Relaxed structures from a DFT study of a Si dangling bond (backed by two Si and one Ge, a model of the Pb1 centre) near the interface of SiO2 on Si0.75Ge0.25(001) strained to Si

They can include metastable forms and reference structures, such as a clean host or a free molecule. Learned potentials proposed many of the starting structures, and made any amorphous part.

A reaction's end (Ge20H7O70Si113, net moment 1 μB), relaxed in HSE06:
210
Lattice="10.8886 0 0 0 10.8886 0 0.5327 0.1803 30.2467" pbc="T T T"
O 2.821 8.193 0.183
O 8.323 2.714 0.28
Si 4.404 4.126 0.648
Si 1.663 7.098 0.617
Si 1.283 1.274 0.724
Si 3.939 9.315 0.655
Si 7.249 1.566 0.78
Si 7.46 7.383 0.792
Si 9.152 9.109 0.77
Si 9.438 3.781 0.863
Si 2.821 5.422 1.868
Si 2.821 0.033 1.988
Si 8.321 5.527 1.993
Si 0.099 8.201 1.982
Si 5.585 8.206 1.965
Si 5.678 2.771 2.061
Si 8.293 10.854 2.112
Si 0.051 2.606 2.19
Si 4.21 1.407 3.331
Si 1.504 4.072 3.328
Si 4.206 6.782 3.279
Si 6.994 4.151 3.408
Si 9.701 6.812 3.389
Si 1.47 9.55 3.358
Si 6.855 9.556 3.421
Si 9.614 1.283 3.535
Si 2.878 2.764 4.718
Si 2.872 8.177 4.667
Si 8.299 8.194 4.718
Ge 5.506 0.031 4.795
Si 8.309 2.764 4.787
Ge 0.142 5.415 4.766
Ge 5.534 5.449 4.757
Ge 0.126 10.821 4.852
Ge 1.534 6.84 6.138
Si 4.154 9.509 6.147
Ge 1.524 1.399 6.158
Ge 6.927 1.419 6.182
Si 4.188 4.082 6.166
Si 9.658 4.071 6.183
Ge 6.947 6.846 6.153
Si 9.607 9.482 6.2
Si 11.01 2.733 7.549
Si 8.305 5.44 7.532
Si 2.866 5.452 7.544
Si 5.543 8.204 7.528
Si 11.002 8.161 7.537
Si 2.854 10.882 7.544
Si 8.29 10.894 7.548
Si 5.546 2.766 7.558
Si 4.195 1.39 8.888
Si 9.632 1.388 8.909
Si 1.507 4.069 8.883
Si 6.946 4.093 8.904
Si 4.202 6.841 8.903
Si 9.649 6.806 8.892
Si 1.476 9.524 8.886
Si 6.914 9.544 8.893
Si 8.291 8.186 10.225
Si 2.873 2.75 10.266
Si 8.294 2.753 10.294
Ge 10.998 5.398 10.263
Ge 5.565 5.452 10.287
Si 2.849 8.209 10.266
Ge 5.545 10.919 10.287
Ge 10.993 10.884 10.28
Si 9.589 9.52 11.637
Ge 1.526 1.384 11.678
Ge 6.917 1.421 11.736
Si 4.201 4.083 11.684
Si 9.641 4.072 11.705
Ge 1.516 6.784 11.651
Ge 6.966 6.849 11.69
Si 4.158 9.577 11.675
Si 10.927 8.116 12.934
Si 11.03 2.734 13.046
Si 5.548 8.255 12.991
Si 5.509 2.787 13.138
Si 2.908 5.448 13.076
Si 8.314 5.441 13.086
Si 2.849 10.908 13.125
Si 8.282 10.867 13.059
Si 1.42 9.393 14.258
Si 9.691 1.328 14.362
Si 1.535 4.065 14.4
Si 4.265 6.909 14.376
Si 9.634 6.854 14.429
Si 6.87 9.547 14.421
Si 6.935 4.135 14.469
Si 4.165 1.427 14.551
Si 10.954 10.657 15.617
Si 8.344 2.716 15.711
Ge 11.078 5.493 15.738
Si 2.811 8.188 15.702
Ge 5.752 5.733 15.831
Si 8.234 8.207 15.779
Si 2.992 2.981 15.923
Ge 5.575 10.936 15.897
O 1.297 0.434 16.494
H 10.74 2.359 16.611
Si 9.518 4.27 16.995
Si 7.289 1.189 17.142
Si 4.176 4.607 17.071
Si 1.797 6.603 17.097
Si 3.99 9.612 17.11
Si 9.371 9.734 17.068
Si 0.895 1.705 17.418
O 2.251 2.573 17.382
Ge 6.952 7.137 17.494
O 2.984 5.603 17.626
O 8.366 10.926 17.605
H 3.133 10.507 17.925
O 5.002 3.991 18.332
O 10.2 3.735 18.409
O 1.061 7.212 18.416
O 9.917 8.928 18.396
O 6.774 2.017 18.451
Si 5.364 8.537 18.611
O 0.334 1.149 18.807
H 10.414 4.424 19.044
Si 6.286 3.408 19.113
O 7.526 4.46 19.198
Si 10.608 7.685 19.17
O 9.599 6.395 19.27
Si 7.994 6.017 19.403
O 5.943 9.832 19.462
O 4.764 7.519 19.762
Si 10.897 1.25 20.377
O 5.782 3.117 20.601
O 11.048 8.188 20.638
O 9.307 1.175 20.727
O 0.626 2.628 20.913
O 4.639 0.78 21.005
O 7.724 6.329 20.986
Si 5.63 10.398 20.951
O 0.687 10.817 21.039
O 3.214 2.934 21.272
Si 4.555 7.665 21.366
Si 4.683 2.328 21.471
O 1.579 4.966 21.64
Si 10.923 9.46 21.629
O 7.023 10.881 21.583
O 3.033 7.254 21.713
Si 8.576 0.248 21.848
Si 1.747 3.345 21.815
O 4.908 9.197 21.772
O 9.339 9.711 21.87
O 5.512 6.687 22.213
Si 7 6.112 22.424
Si 2.322 6.074 22.556
O 6.957 4.552 22.875
O 5.197 2.513 22.995
O 0.767 9.157 23.023
O 8.721 0.956 23.284
O 1.469 2.841 23.318
O 3.458 5.251 23.357
O 7.7 6.951 23.619
O 1.331 6.696 23.659
Si 6.181 3.49 23.832
H 1.919 3.247 24.062
Si 0.651 8.057 24.193
O 10.009 7.736 24.5
Si 8.081 1.211 24.734
O 7.191 2.558 24.674
O 5.309 4.336 24.899
Si 3.905 5.118 24.892
Si 8.573 7.219 24.953
O 7.184 10.809 25.17
O 1.346 8.61 25.521
O 2.722 4.225 25.558
O 4.054 6.57 25.565
O 9.314 1.458 25.747
O 8.719 5.823 25.774
O 7.948 8.375 25.909
O 5.435 8.83 25.965
H 2.809 10.595 26.084
Si 6.875 9.563 26.167
O 0.753 2.696 26.41
Si 4.538 7.661 26.659
Si 2.131 9.433 26.667
Si 10.148 2.241 26.879
Si 2.025 3.578 26.863
O 9.352 3.616 27.23
Si 8.968 5.194 27.244
O 3.239 8.399 27.283
O 3.12 2.639 27.581
O 5.303 4.156 27.67
O 6.908 10.193 27.665
O 1.618 4.784 27.843
O 5.393 6.835 27.769
O 1.082 9.956 27.785
O 10.182 6.031 27.945
O 5.359 1.457 28.007
O 10.336 1.181 28.095
O 7.603 5.374 28.081
Si 4.565 2.837 28.269
Si 6.021 5.455 28.345
Si 6.149 0.243 28.744
Si 0.575 5.539 28.812
Si 11.018 10.773 28.804
O 9.92 9.756 29.438
O 1.384 6.736 29.534
H 7.712 7.326 29.605
O 5.11 10.206 29.57
O 7.221 0.946 29.719
O 4.401 3.15 29.849
O 10.907 4.477 29.881
O 5.76 5.38 29.948
H 2.369 2.405 30.007
O 0.963 0.364 30.096
